Relaxed structures from a DFT study of the reaction MoCl5* → MoCl4* + Cl* on Mo(110) precovered with 10.7 O per nm²

They can include metastable forms and reference structures, such as a clean host or a free molecule. Learned potentials proposed many of the starting structures, and made any amorphous part.

A slab (Mo64O12), relaxed in rev-vdW-DF2 with the first 32 atoms held:
76
Lattice="10.9074 0 0 -3.6358 10.2836 0 0 0 25" pbc="T T F"
Mo 0 0 6
Mo 2.727 0 6
Mo 5.454 0 6
Mo 8.181 0 6
Mo -0.909 2.571 6
Mo 1.818 2.571 6
Mo 4.545 2.571 6
Mo 7.272 2.571 6
Mo -1.818 5.142 6
Mo 0.909 5.142 6
Mo 3.636 5.142 6
Mo 6.363 5.142 6
Mo -2.727 7.713 6
Mo 0 7.713 6
Mo 2.727 7.713 6
Mo 5.454 7.713 6
Mo 0.909 1.285 8.226
Mo 3.636 1.285 8.226
Mo 6.363 1.285 8.226
Mo 9.089 1.285 8.226
Mo 0 3.856 8.226
Mo 2.727 3.856 8.226
Mo 5.454 3.856 8.226
Mo 8.181 3.856 8.226
Mo -0.909 6.427 8.226
Mo 1.818 6.427 8.226
Mo 4.545 6.427 8.226
Mo 7.272 6.427 8.226
Mo -1.818 8.998 8.226
Mo 0.909 8.998 8.226
Mo 3.636 8.998 8.226
Mo 6.363 8.998 8.226
Mo 4.533 2.546 10.438
Mo 3.631 5.15 10.44
Mo 6.337 5.154 10.431
Mo -0.014 7.729 10.438
Mo 2.718 7.708 10.421
Mo 8.133 0.028 10.506
Mo 10.876 0.037 10.483
Mo -0.921 2.628 10.46
Mo 1.804 2.583 10.477
Mo 7.234 2.584 10.522
Mo 0.912 5.169 10.467
Mo 9.054 5.195 10.493
Mo 5.433 7.717 10.461
Mo 8.158 7.755 10.456
Mo -0.915 10.282 10.464
Mo 1.831 10.27 10.545
Mo 5.252 3.71 12.642
Mo 1.753 6.345 12.637
Mo 4.545 6.315 12.59
Mo 6.281 9.194 12.63
Mo 3.604 1.253 12.674
Mo 9.099 1.63 12.687
Mo 2.641 3.803 12.655
Mo -0.126 3.949 12.712
Mo 7.97 4.083 12.73
Mo -0.999 6.489 12.662
Mo 7.206 6.726 12.704
Mo 3.604 8.762 12.682
Mo 0.898 8.916 12.679
Mo -1.822 9.075 12.734
Mo 0.868 1.342 12.751
Mo 6.598 1.044 13.135
O 6.21 5.238 13.676
O 4.74 10.189 13.692
O 5.095 2.118 13.839
O 2.338 2.24 13.881
O 1.371 4.819 13.871
O -1.446 4.912 13.875
O -2.296 7.434 13.902
O -0.365 9.865 13.905
O -3.23 9.988 13.884
O -0.397 2.332 13.955
O 7.743 2.461 13.953
O 2.306 9.623 13.961
